Relaxed structures from a DFT study of an adatom of Cu on free-standing monolayer 1T-SnS2

They can include metastable forms and reference structures, such as a clean host or a free molecule. Learned potentials proposed many of the starting structures, and made any amorphous part.

A slab (CuS72Sn36, charge -2, net moment 1 μB), relaxed in r2SCAN+rVV10:
109
Lattice="21.931 0 0 -10.9655 18.9928 0 0 0 19" pbc="T T F"
S 2.106 1.219 7.894
S 19.83 1.216 7.884
S 10.965 16.567 7.884
S 16.426 1.059 8.147
S 0.01 4.246 8.132
S 18.262 4.249 8.15
S -1.819 7.404 8.149
S 1.826 7.396 8.147
S -0.006 10.561 8.149
S -5.465 13.719 8.147
S -1.823 13.71 8.148
S 1.827 13.719 8.147
S 5.471 13.709 8.142
S 9.127 13.7 8.146
S 12.809 13.694 8.148
S -7.285 16.88 8.13
S -3.65 16.879 8.145
S 0.01 16.893 8.149
S 3.64 16.879 8.142
S 7.302 16.878 8.12
S 5.508 1.049 8.151
S 9.152 1.063 8.16
S 12.784 1.055 8.158
S 3.66 4.248 8.153
S 7.331 4.233 8.159
S 10.96 4.228 8.166
S 14.623 4.234 8.158
S 5.494 7.398 8.161
S 9.141 7.38 8.166
S 12.797 7.391 8.169
S 16.442 7.389 8.16
S 7.303 10.546 8.158
S 10.978 10.547 8.157
S 14.618 10.546 8.16
S -3.646 10.557 8.152
S 3.668 10.556 8.15
Sn -0.002 0.001 8.641
Sn 7.318 0.001 9.625
Sn 10.968 0.004 9.625
Sn 14.618 0.001 9.621
Sn -1.823 3.176 9.595
Sn 1.827 3.174 9.599
Sn 5.489 3.171 9.618
Sn 9.14 3.168 9.635
Sn 12.796 3.168 9.634
Sn 16.447 3.17 9.615
Sn -3.654 6.34 9.626
Sn 0.003 6.343 9.62
Sn 3.659 6.34 9.627
Sn 7.312 6.335 9.636
Sn 10.968 6.334 9.636
Sn 14.623 6.334 9.636
Sn -5.482 9.499 9.627
Sn -1.825 9.5 9.618
Sn 1.83 9.501 9.617
Sn 5.486 9.499 9.626
Sn 9.14 9.5 9.634
Sn 12.795 9.5 9.635
Sn -7.304 12.661 9.624
Sn -3.653 12.665 9.617
Sn 0.002 12.665 9.615
Sn 3.657 12.665 9.614
Sn 7.308 12.661 9.621
Sn 10.967 12.661 9.614
Sn -9.129 15.829 9.594
Sn -5.473 15.827 9.617
Sn -1.824 15.83 9.615
Sn 1.829 15.83 9.614
Sn 5.478 15.826 9.612
Sn 9.133 15.829 9.586
Sn -7.305 18.991 9.598
Sn 7.308 18.99 9.587
Cu 0.008 0.005 11.116
S 3.635 2.101 11.059
S 7.32 2.119 11.099
S 10.959 2.107 11.102
S 14.631 2.118 11.097
S 18.287 2.1 11.052
S 0.005 2.235 11.104
S -1.827 5.296 11.079
S 1.83 5.289 11.079
S 5.493 5.282 11.1
S 9.14 5.277 11.103
S 12.794 5.287 11.104
S 16.441 5.271 11.097
S -3.647 8.448 11.093
S 3.666 8.448 11.093
S 7.302 8.442 11.103
S 10.975 8.44 11.104
S 14.615 8.441 11.104
S -0.007 8.45 11.09
S -5.476 11.613 11.092
S -1.826 11.609 11.085
S 1.828 11.619 11.086
S 5.479 11.604 11.089
S 9.147 11.614 11.097
S 12.785 11.604 11.096
S -7.293 14.766 11.076
S -3.654 14.767 11.088
S 0.01 14.771 11.085
S 3.642 14.768 11.085
S 7.31 14.766 11.073
S 10.959 14.79 11.051
S -9.028 17.88 11.105
S -5.471 17.935 11.077
S -1.819 17.946 11.091
S 1.822 17.937 11.089
S 5.475 17.942 11.073
S 9.038 17.881 11.087

A slab (CuS72Sn36, charge -2, net moment 3 μB), relaxed in r2SCAN+rVV10:
109
Lattice="21.931 0 0 -10.9655 18.9928 0 0 0 19" pbc="T T F"
S 16.261 1.167 7.875
S 20.303 1.167 7.883
S 7.316 16.659 7.88
S 1.851 1.047 8.116
S 12.776 1.046 8.1
S 5.48 1.051 8.112
S 9.143 1.051 8.104
S 0.007 4.243 8.113
S 3.662 4.223 8.107
S 7.312 4.23 8.106
S 10.964 4.224 8.095
S 14.623 4.243 8.101
S 18.282 4.233 8.102
S -1.818 7.39 8.109
S 1.826 7.384 8.111
S 5.493 7.382 8.109
S 9.132 7.383 8.105
S 12.802 7.387 8.104
S 16.448 7.392 8.105
S 7.314 10.547 8.102
S -3.651 10.563 8.109
S 0.004 10.551 8.106
S 3.657 10.556 8.108
S 10.971 10.559 8.109
S 14.624 10.553 8.106
S -5.471 13.713 8.112
S -1.834 13.711 8.107
S 1.83 13.71 8.104
S 5.469 13.704 8.106
S 9.16 13.705 8.111
S 12.798 13.713 8.113
S -7.302 16.885 8.115
S -3.654 16.883 8.106
S -0.003 16.884 8.102
S 3.649 16.876 8.097
S 10.98 16.877 8.11
Sn 18.28 0.001 8.654
Sn 7.314 0.001 9.578
Sn -1.824 3.192 9.58
Sn 1.839 3.17 9.576
Sn 5.488 3.167 9.582
Sn 9.14 3.167 9.575
Sn 12.789 3.17 9.562
Sn 16.452 3.191 9.573
Sn -3.652 6.348 9.585
Sn 0.007 6.343 9.584
Sn 3.661 6.332 9.583
Sn 7.314 6.331 9.576
Sn 10.967 6.332 9.574
Sn 14.621 6.343 9.575
Sn -5.48 9.501 9.577
Sn -1.823 9.501 9.578
Sn 1.832 9.497 9.579
Sn 5.487 9.495 9.58
Sn 9.141 9.495 9.578
Sn 12.796 9.497 9.577
Sn -7.304 12.66 9.581
Sn -3.652 12.662 9.579
Sn 0 12.66 9.576
Sn 3.651 12.654 9.579
Sn 7.314 12.654 9.571
Sn 10.977 12.654 9.584
Sn -9.12 15.819 9.593
Sn -5.475 15.827 9.582
Sn -1.828 15.827 9.575
Sn 1.816 15.819 9.58
Sn 5.464 15.815 9.575
Sn 9.164 15.815 9.582
Sn -10.94 18.981 9.585
Sn -7.295 18.991 9.588
Sn -0.008 18.991 9.574
Sn 3.636 18.98 9.571
S -0.015 2.102 11.029
S 10.971 2.106 11.041
S 14.64 2.101 11.016
S 5.497 5.282 11.05
S 9.133 5.281 11.044
S 12.801 5.277 11.041
S 16.434 5.3 11.044
S 7.314 8.431 11.047
S 10.969 8.44 11.048
S 14.621 8.439 11.047
S -1.831 11.612 11.049
S 1.834 11.606 11.049
S 5.482 11.61 11.048
S 9.144 11.609 11.049
S 3.644 14.747 11.044
S 7.312 14.792 11.024
S -1.823 17.942 11.046
S 1.802 17.94 11.041
Cu 18.277 0.001 11.125
S 3.659 2.107 11.054
S 7.316 2.111 11.05
S 18.277 2.221 11.072
S -1.809 5.301 11.05
S 1.827 5.279 11.053
S 0.007 8.442 11.051
S 3.659 8.442 11.053
S -3.652 8.454 11.054
S -5.47 11.611 11.051
S 12.794 11.603 11.052
S 10.981 14.745 11.054
S -7.295 14.766 11.06
S -3.65 14.763 11.05
S -0.006 14.767 11.051
S -9.105 17.94 11.057
S -5.476 17.942 11.054
S 5.389 17.883 11.069
S 9.235 17.883 11.078

A slab (CuS72Sn36, charge +2, net moment 1 μB), relaxed in HSE06:
109
Lattice="21.9573 0 0 -10.9787 19.0156 0 0 0 19" pbc="T T F"
S 2.109 1.123 7.702
S 19.848 1.124 7.698
S 3.756 4.281 7.938
S 18.201 4.283 7.935
S 5.531 1.041 8.046
S 16.425 1.042 8.039
S 0 4.118 7.99
S 7.365 4.251 8.033
S 14.59 4.252 8.029
S 9.163 1.059 8.067
S 12.791 1.06 8.064
S 10.977 4.25 8.064
S -1.827 7.37 8.053
S 1.826 7.37 8.053
S 5.515 7.428 8.061
S 9.161 7.436 8.086
S 12.795 7.437 8.085
S 16.442 7.429 8.061
S -0.001 10.545 8.093
S -3.664 10.56 8.104
S 3.663 10.56 8.102
S 7.335 10.604 8.126
S 10.979 10.618 8.138
S 14.622 10.606 8.128
S -1.833 13.717 8.112
S 1.831 13.716 8.109
S 5.497 13.741 8.145
S -3.66 16.882 8.11
S -0.002 16.889 8.09
S 3.658 16.882 8.104
S -5.498 13.741 8.151
S 9.163 13.813 8.207
S 12.795 13.813 8.21
S -7.333 16.889 8.179
S 7.333 16.889 8.173
S 10.98 16.918 8.168
Sn -0.001 0.285 8.438
Sn 1.972 3.209 9.286
Sn 19.985 3.209 9.284
Sn 5.566 3.188 9.447
Sn 16.391 3.188 9.442
Sn 9.171 3.184 9.517
Sn 12.785 3.184 9.514
Sn -0.001 6.34 9.497
Sn 3.691 6.363 9.48
Sn 7.341 6.362 9.514
Sn 10.978 6.36 9.533
Sn 14.616 6.361 9.513
Sn 18.266 6.363 9.478
Sn -1.829 9.5 9.537
Sn 1.828 9.5 9.536
Sn -7.196 18.993 9.54
Sn -3.6 19.01 9.53
Sn -0.001 19.013 9.529
Sn 3.599 19.01 9.524
Sn 7.195 18.993 9.533
Sn -5.496 9.517 9.553
Sn 5.495 9.517 9.551
Sn 9.153 9.527 9.572
Sn 12.803 9.527 9.572
Sn -7.304 12.676 9.616
Sn -3.645 12.663 9.576
Sn 0 12.663 9.559
Sn 3.644 12.663 9.572
Sn 7.304 12.676 9.611
Sn 10.978 12.689 9.625
Sn -5.433 15.827 9.613
Sn -1.812 15.833 9.556
Sn 1.811 15.833 9.552
Sn 5.433 15.827 9.606
Sn -9.081 15.848 9.727
Sn 9.081 15.849 9.723
S -0.002 1.688 10.525
S 3.618 2.128 10.848
S 18.337 2.127 10.844
S 14.641 2.128 10.949
S -1.816 5.17 10.868
S 1.814 5.171 10.87
S 5.478 5.261 10.927
S 16.478 5.26 10.925
S 7.316 2.129 10.954
S 10.979 2.121 10.975
S 9.145 5.291 10.973
S 12.812 5.29 10.972
S -3.645 8.411 10.977
S 0 8.399 10.976
S 3.644 8.412 10.977
S 7.312 8.449 10.998
S 14.644 8.448 10.999
S 10.978 8.461 11.011
S -5.467 11.603 11.036
S -1.819 11.589 11.012
S 1.819 11.59 11.01
S 5.466 11.604 11.032
S -3.622 14.778 11.04
S 0.001 14.777 11.012
S 3.622 14.778 11.035
S -5.422 17.985 11.018
S -1.81 17.963 10.997
S 1.81 17.962 10.993
S 5.421 17.985 11.011
S 9.144 11.64 11.055
S 12.811 11.639 11.057
S -7.255 14.778 11.106
S 7.254 14.778 11.1
S 10.977 14.868 11.101
S -8.892 17.937 11.198
S 8.891 17.939 11.192
Cu 10.979 18.577 11.302

A slab (CuS72Sn36, charge +1), relaxed in HSE06:
109
Lattice="21.9573 0 0 -10.9787 19.0156 0 0 0 19" pbc="T T F"
S 19.999 1.19 7.769
S 11.029 16.726 7.765
S 16.421 1.084 7.901
S 5.494 13.727 7.943
S 9.148 13.676 7.904
S 3.658 16.907 7.938
S 7.334 16.911 7.904
S 1.863 1.078 7.994
S 9.123 1.056 7.989
S 12.787 1.062 7.952
S 7.292 4.212 8.007
S 10.958 4.223 7.972
S 14.622 4.238 7.95
S 18.306 4.244 7.981
S -1.818 7.397 7.998
S 1.828 7.389 8.015
S 5.475 7.375 8.002
S 9.134 7.38 7.978
S 12.8 7.39 7.966
S 16.466 7.397 7.971
S 7.312 10.541 7.963
S 10.979 10.543 7.954
S -3.655 10.565 7.974
S 0.007 10.563 7.983
S 3.661 10.557 7.978
S 14.639 10.559 7.969
S -5.482 13.74 7.989
S -1.826 13.736 7.976
S 1.834 13.733 7.962
S 12.826 13.731 7.977
S -7.315 16.911 8.049
S -3.666 16.903 8.001
S -0.003 16.905 7.966
S 5.443 1.043 8.054
S 0.01 4.228 8.057
S 3.624 4.196 8.061
Sn 10.836 18.933 8.703
Sn 18.222 0.027 9.303
Sn 9.134 15.767 9.302
Sn 10.973 -0.001 9.419
Sn 14.611 0.003 9.387
Sn 9.141 3.167 9.441
Sn 12.794 3.173 9.409
Sn 16.443 3.196 9.39
Sn 7.314 6.332 9.449
Sn 10.97 6.334 9.423
Sn 14.627 6.344 9.418
Sn -3.671 6.371 9.437
Sn -5.488 9.509 9.422
Sn -1.829 9.52 9.434
Sn 1.832 9.519 9.444
Sn 5.486 9.503 9.434
Sn 9.145 9.493 9.418
Sn 12.808 9.495 9.418
Sn 10.99 12.641 9.391
Sn -7.298 12.651 9.43
Sn -3.648 12.671 9.428
Sn 0.004 12.679 9.423
Sn 3.657 12.675 9.413
Sn 7.309 12.652 9.396
Sn -1.819 15.842 9.43
Sn 1.827 15.844 9.405
Sn 5.473 15.836 9.377
Sn -1.846 3.243 9.478
Sn 5.486 3.167 9.488
Sn -0.002 6.376 9.485
Sn 3.658 6.353 9.479
Sn -9.094 15.797 9.472
Sn -5.458 15.826 9.472
Sn -3.648 19.006 9.464
Sn 1.817 3.213 9.566
Sn -7.288 18.983 9.56
S 9.243 18.013 10.626
S 14.647 2.107 10.842
S 18.299 2.073 10.814
S 9.151 11.632 10.848
S 7.337 14.814 10.813
S 10.946 14.812 10.812
S 5.517 17.963 10.81
S 7.321 2.106 10.914
S 10.984 2.108 10.873
S -1.864 5.329 10.919
S 5.487 5.284 10.922
S 9.149 5.279 10.889
S 12.806 5.276 10.867
S 16.458 5.276 10.867
S 14.635 8.449 10.871
S -3.668 8.467 10.886
S -0.004 8.483 10.91
S 3.666 8.478 10.905
S 7.32 8.457 10.885
S 10.975 8.45 10.87
S -5.48 11.608 10.881
S -1.823 11.627 10.882
S 1.838 11.637 10.88
S 5.497 11.637 10.867
S 12.8 11.617 10.866
S -7.294 14.738 10.911
S -3.634 14.773 10.898
S 0.016 14.792 10.873
S 3.674 14.8 10.852
S -5.431 17.931 10.946
S -1.804 17.951 10.89
S 1.846 17.958 10.856
S 3.634 2.096 10.959
S -0.038 2.292 11.008
S 1.835 5.344 10.958
S -9.013 17.838 11.002
Cu 0.18 0.105 11.235

A slab (CuS72Sn36, charge +1), relaxed in HSE06:
109
Lattice="21.9573 0 0 -10.9787 19.0156 0 0 0 19" pbc="T T F"
S 1.83 1.086 7.518
S 5.487 1.062 7.532
S 9.145 1.061 7.537
S 12.803 1.062 7.534
S 16.459 1.086 7.519
S 20.123 1.059 7.485
S 0.021 4.218 7.518
S 3.691 4.249 7.501
S 7.324 4.231 7.53
S 10.967 4.231 7.531
S 14.599 4.249 7.503
S 18.268 4.219 7.519
S -1.834 7.39 7.53
S 1.83 7.397 7.532
S 5.492 7.403 7.53
S 9.145 7.397 7.532
S 12.799 7.403 7.532
S 16.461 7.397 7.534
S -3.663 10.565 7.538
S -0.003 10.565 7.538
S 3.657 10.566 7.537
S 7.314 10.558 7.531
S 10.977 10.558 7.531
S 14.633 10.565 7.538
S -5.495 13.736 7.537
S -1.833 13.736 7.539
S 1.828 13.736 7.538
S 5.487 13.733 7.533
S 9.145 13.695 7.502
S 12.803 13.733 7.532
S -7.329 16.909 7.528
S -3.664 16.906 7.537
S -0.002 16.906 7.538
S 3.662 16.909 7.53
S 7.336 16.888 7.519
S 10.953 16.888 7.518
Sn -1.834 3.188 8.911
Sn 1.897 3.213 8.928
Sn 16.393 3.213 8.93
Sn 9.145 15.766 8.928
Sn -10.968 19.01 8.909
Sn 7.301 19.01 8.911
Sn 3.669 -0.001 8.977
Sn 7.32 0 8.986
Sn 10.97 0 8.987
Sn 14.621 -0.001 8.98
Sn 5.508 3.176 8.978
Sn 9.145 3.173 8.988
Sn 12.782 3.176 8.98
Sn 7.32 6.344 8.985
Sn 10.97 6.344 8.986
Sn -3.667 6.354 8.98
Sn 0 6.354 8.978
Sn 3.671 6.358 8.978
Sn 14.62 6.358 8.98
Sn -5.493 9.516 8.987
Sn -1.833 9.515 8.986
Sn 1.827 9.516 8.987
Sn 5.486 9.51 8.988
Sn 9.145 9.504 8.985
Sn 12.804 9.51 8.988
Sn -7.318 12.677 8.987
Sn -3.661 12.68 8.99
Sn -0.005 12.68 8.99
Sn 3.651 12.676 8.987
Sn 7.308 12.658 8.979
Sn 10.983 12.658 8.978
Sn -9.143 15.839 8.978
Sn -5.488 15.846 8.985
Sn -1.833 15.847 8.99
Sn 1.822 15.846 8.986
Sn 5.476 15.838 8.978
S -0.057 2.084 10.429
S 3.642 2.123 10.418
S 7.313 2.114 10.439
S 10.976 2.114 10.44
S 14.647 2.123 10.42
S 18.349 2.084 10.431
S -1.833 5.261 10.406
S 1.827 5.269 10.418
S 5.483 5.283 10.43
S 9.145 5.284 10.438
S 12.807 5.283 10.431
S 16.464 5.269 10.42
S -3.662 8.449 10.437
S -0.005 8.448 10.436
S 3.654 8.452 10.439
S 7.315 8.454 10.438
S 10.975 8.454 10.438
S 14.637 8.453 10.44
S -5.493 11.624 10.44
S -1.833 11.621 10.441
S 1.826 11.623 10.441
S 5.486 11.625 10.439
S 9.145 11.626 10.43
S 12.805 11.626 10.439
S -7.327 14.797 10.435
S -3.665 14.794 10.44
S -0.002 14.793 10.441
S 3.66 14.796 10.436
S 7.329 14.8 10.418
S 10.961 14.8 10.418
S -9.173 17.974 10.404
S -5.499 17.963 10.435
S -1.834 17.961 10.44
S 1.831 17.963 10.437
S 5.506 17.973 10.406
S 9.146 18.023 10.429
Cu 20.124 1.059 11.515

A slab (CuS72Sn36, charge +1), relaxed in HSE06:
109
Lattice="21.9573 0 0 -10.9787 19.0156 0 0 0 19" pbc="T T F"
S 2.01 1.101 7.764
S 19.947 1.1 7.771
S -0.001 4.209 7.903
S 3.71 4.255 7.901
S 18.247 4.254 7.908
S -1.837 7.395 7.943
S 1.836 7.395 7.941
S 5.503 1.042 7.978
S 16.456 1.042 7.987
S 9.155 1.058 7.976
S 12.805 1.058 7.98
S 7.341 4.235 7.955
S 10.98 4.235 7.974
S 14.619 4.235 7.961
S 5.507 7.413 7.959
S 9.157 7.415 7.98
S 12.802 7.415 7.982
S 16.451 7.412 7.963
S -3.666 10.566 7.977
S -0.001 10.562 7.965
S 3.666 10.567 7.975
S 7.332 10.588 8
S 10.979 10.595 8.013
S 14.627 10.587 8.001
S -5.493 13.738 8.012
S -1.832 13.729 7.984
S 1.832 13.73 7.985
S 5.494 13.74 8.014
S -3.661 16.893 7.997
S 0.001 16.899 7.981
S 3.663 16.894 8.002
S 10.977 16.864 8
S 9.159 13.781 8.064
S 12.798 13.78 8.062
S -7.323 16.893 8.053
S 7.323 16.895 8.061
Sn 0.002 0.168 8.703
Sn 1.893 3.223 9.299
Sn 20.066 3.222 9.305
Sn 10.979 -0.002 9.431
Sn 5.526 3.178 9.39
Sn 9.16 3.177 9.424
Sn 12.798 3.177 9.428
Sn 16.432 3.178 9.398
Sn 7.331 6.35 9.417
Sn 10.979 6.348 9.431
Sn 14.627 6.35 9.422
Sn 0 6.357 9.377
Sn 3.677 6.361 9.39
Sn 18.281 6.36 9.395
Sn -5.492 9.513 9.433
Sn -1.83 9.511 9.412
Sn 1.83 9.511 9.41
Sn 5.492 9.513 9.429
Sn -3.651 12.67 9.442
Sn 0 12.673 9.427
Sn 3.651 12.67 9.442
Sn -1.819 15.84 9.436
Sn 1.819 15.84 9.438
Sn -3.626 19.011 9.437
Sn 3.626 19.01 9.443
Sn 9.152 9.516 9.451
Sn 12.806 9.516 9.452
Sn -7.306 12.672 9.476
Sn 7.306 12.672 9.477
Sn 10.979 12.681 9.494
Sn -5.457 15.83 9.48
Sn 5.457 15.83 9.486
Sn -7.247 18.995 9.471
Sn 7.248 18.994 9.482
Sn -9.105 15.837 9.566
Sn 9.105 15.837 9.572
S 0.002 2.005 10.626
S 3.625 2.133 10.81
S 18.335 2.133 10.819
S -1.817 5.255 10.813
S 1.819 5.254 10.809
S 5.48 5.277 10.846
S 7.317 2.124 10.87
S 10.978 2.117 10.88
S 14.639 2.124 10.876
S 9.146 5.287 10.874
S 12.811 5.288 10.877
S 16.478 5.277 10.852
S -3.649 8.437 10.866
S 0.001 8.433 10.853
S 3.65 8.436 10.863
S 7.313 8.449 10.883
S 14.644 8.45 10.886
S 10.978 8.453 10.895
S -5.469 11.603 10.902
S -1.822 11.606 10.88
S 1.822 11.605 10.88
S 5.469 11.601 10.902
S 9.144 11.622 10.924
S 12.814 11.623 10.924
S -3.632 14.778 10.907
S -0.001 14.781 10.888
S 3.631 14.777 10.91
S -5.433 17.966 10.916
S -1.814 17.958 10.889
S 1.812 17.958 10.892
S 5.431 17.965 10.923
S -7.267 14.755 10.955
S 7.266 14.753 10.959
S 10.98 14.82 10.965
S -8.973 17.905 11.003
S 8.972 17.901 11.013
Cu 10.977 18.8 11.236

A slab (CuS72Sn36, net moment 1 μB), relaxed in HSE06:
109
Lattice="21.9573 0 0 -10.9787 19.0156 0 0 0 19" pbc="T T F"
S 2.029 1.171 7.853
S 19.93 1.171 7.854
S 10.98 16.675 7.854
S 9.151 1.058 8.038
S 12.809 1.058 8.039
S 7.32 4.226 8.039
S 10.98 4.224 8.037
S 14.639 4.226 8.04
S -1.825 7.397 8.036
S 1.827 7.397 8.035
S 5.492 7.395 8.037
S 9.149 7.396 8.036
S 12.811 7.396 8.037
S 16.467 7.395 8.038
S -3.661 10.563 8.025
S 0.001 10.564 8.02
S 3.663 10.563 8.024
S 7.321 10.563 8.037
S 10.98 10.565 8.039
S 14.638 10.563 8.038
S -5.485 13.736 8.037
S -1.829 13.734 8.021
S 1.831 13.734 8.021
S 5.486 13.736 8.036
S -3.658 16.898 8.036
S 0.001 16.906 8.025
S 3.66 16.899 8.037
S 5.496 1.051 8.056
S 16.464 1.052 8.058
S 0.001 4.233 8.057
S 3.659 4.233 8.056
S 18.3 4.233 8.057
S 9.143 13.732 8.057
S 12.816 13.732 8.057
S -7.312 16.899 8.057
S 7.314 16.9 8.058
Sn 0.001 0 8.642
Sn 10.98 0 9.483
Sn -1.827 3.193 9.517
Sn 1.829 3.193 9.516
Sn 5.497 3.173 9.495
Sn 9.151 3.17 9.49
Sn 12.808 3.17 9.491
Sn 16.463 3.173 9.497
Sn 7.321 6.339 9.489
Sn 10.98 6.339 9.485
Sn 14.638 6.339 9.491
Sn -3.661 6.351 9.496
Sn 0.001 6.357 9.502
Sn 3.663 6.351 9.495
Sn -5.488 9.508 9.483
Sn -1.829 9.512 9.474
Sn 1.831 9.512 9.473
Sn 5.49 9.508 9.482
Sn 9.15 9.507 9.49
Sn 12.809 9.506 9.491
Sn -7.309 12.669 9.497
Sn -3.655 12.675 9.475
Sn 0.001 12.677 9.466
Sn 3.657 12.675 9.474
Sn 7.311 12.669 9.496
Sn 10.98 12.67 9.496
Sn -9.126 15.837 9.517
Sn -5.473 15.837 9.503
Sn -1.825 15.844 9.474
Sn 1.827 15.844 9.475
Sn 5.475 15.838 9.503
Sn 9.128 15.836 9.518
Sn -7.298 19.002 9.517
Sn -3.647 19.012 9.496
Sn 3.649 19.012 9.497
Sn 7.3 19.002 9.518
S 3.649 2.106 10.937
S 7.324 2.118 10.945
S 10.979 2.112 10.938
S 14.635 2.118 10.946
S 18.311 2.106 10.939
S 5.497 5.283 10.944
S 9.152 5.284 10.937
S 12.807 5.284 10.938
S 16.463 5.283 10.946
S 10.979 8.449 10.938
S -3.66 8.464 10.936
S 0.001 8.47 10.936
S 3.662 8.464 10.934
S 7.319 8.452 10.937
S 14.64 8.452 10.939
S -5.478 11.613 10.936
S -1.826 11.622 10.923
S 1.828 11.622 10.922
S 5.48 11.613 10.935
S 9.152 11.615 10.945
S 12.807 11.615 10.946
S -3.642 14.781 10.937
S 0.001 14.786 10.923
S 3.644 14.78 10.936
S 10.98 14.804 10.938
S -1.817 17.954 10.936
S 1.819 17.954 10.936
S 0.001 2.256 10.998
S -1.838 5.315 10.952
S 1.841 5.314 10.951
S -7.295 14.766 10.952
S 7.297 14.765 10.952
S -9.024 17.888 10.998
S 9.026 17.888 10.998
S -5.456 17.952 10.952
S 5.457 17.952 10.952
Cu 0.001 0 11.147

A slab (CuS72Sn36, net moment 1 μB), relaxed in HSE06:
109
Lattice="21.9573 0 0 -10.9787 19.0156 0 0 0 19" pbc="T T F"
S 2.028 1.171 7.859
S 19.931 1.171 7.856
S 10.98 16.672 7.852
S 12.806 1.057 8.048
S 14.637 4.226 8.049
S 12.809 7.393 8.05
S -3.66 10.561 8.041
S 0 10.563 8.041
S 3.66 10.561 8.042
S 7.319 10.559 8.049
S 10.979 10.56 8.048
S 14.639 10.559 8.049
S -5.482 13.732 8.046
S -1.829 13.731 8.038
S 1.829 13.731 8.037
S 5.482 13.731 8.044
S -3.657 16.896 8.046
S 0 16.903 8.039
S 3.656 16.896 8.044
S 5.496 1.051 8.064
S 9.15 1.057 8.05
S 16.461 1.051 8.059
S 0.001 4.234 8.066
S 3.658 4.234 8.067
S 7.32 4.226 8.052
S 10.978 4.224 8.05
S 18.3 4.234 8.064
S -1.826 7.399 8.051
S 1.827 7.398 8.052
S 5.491 7.394 8.054
S 9.147 7.393 8.051
S 16.467 7.394 8.051
S 9.141 13.727 8.057
S 12.817 13.728 8.058
S -7.31 16.897 8.059
S 7.311 16.897 8.056
Sn -10.979 19.013 8.643
Sn -1.828 3.193 9.523
Sn 1.828 3.193 9.525
Sn 5.496 3.171 9.505
Sn 9.15 3.169 9.504
Sn 12.807 3.169 9.502
Sn 16.462 3.171 9.501
Sn -3.662 6.349 9.508
Sn 3.662 6.349 9.511
Sn 7.32 6.338 9.506
Sn 10.979 6.337 9.5
Sn 14.637 6.338 9.503
Sn 0 6.356 9.515
Sn -5.489 9.507 9.497
Sn -1.83 9.511 9.493
Sn 1.83 9.511 9.494
Sn 5.489 9.507 9.499
Sn 9.149 9.505 9.502
Sn 12.808 9.505 9.501
Sn -7.31 12.667 9.503
Sn -3.656 12.673 9.49
Sn 0 12.676 9.486
Sn 3.656 12.673 9.49
Sn 7.31 12.667 9.502
Sn 10.979 12.668 9.498
Sn -9.127 15.834 9.515
Sn -5.474 15.836 9.509
Sn -1.826 15.843 9.489
Sn 1.826 15.843 9.488
Sn 5.474 15.836 9.505
Sn 9.127 15.834 9.513
Sn -7.3 19.001 9.519
Sn -3.648 19.01 9.506
Sn 0 19.013 9.495
Sn 3.648 19.01 9.502
Sn 7.3 19.001 9.515
S 3.647 2.102 10.944
S 18.31 2.102 10.94
S -5.481 11.612 10.948
S -1.828 11.621 10.942
S 1.828 11.622 10.942
S 5.481 11.613 10.948
S -3.646 14.781 10.949
S 0.001 14.787 10.939
S 3.647 14.781 10.947
S 10.978 14.803 10.936
S -1.819 17.954 10.948
S 1.82 17.954 10.946
S 7.322 2.116 10.956
S 10.979 2.11 10.95
S 14.637 2.116 10.953
S -0.001 2.254 11.003
S -1.84 5.311 10.962
S 1.839 5.311 10.964
S 5.495 5.28 10.959
S 9.151 5.281 10.952
S 12.807 5.281 10.951
S 16.462 5.279 10.955
S 10.979 8.449 10.95
S -3.662 8.461 10.951
S 0 8.467 10.954
S 3.662 8.462 10.953
S 7.319 8.451 10.952
S 14.639 8.451 10.951
S 9.152 11.616 10.952
S 12.805 11.616 10.952
S -7.298 14.765 10.955
S 7.298 14.766 10.953
S -9.025 17.884 10.998
S 9.024 17.884 10.995
S -5.459 17.95 10.957
S 5.459 17.951 10.953
Cu -10.979 19.013 11.148
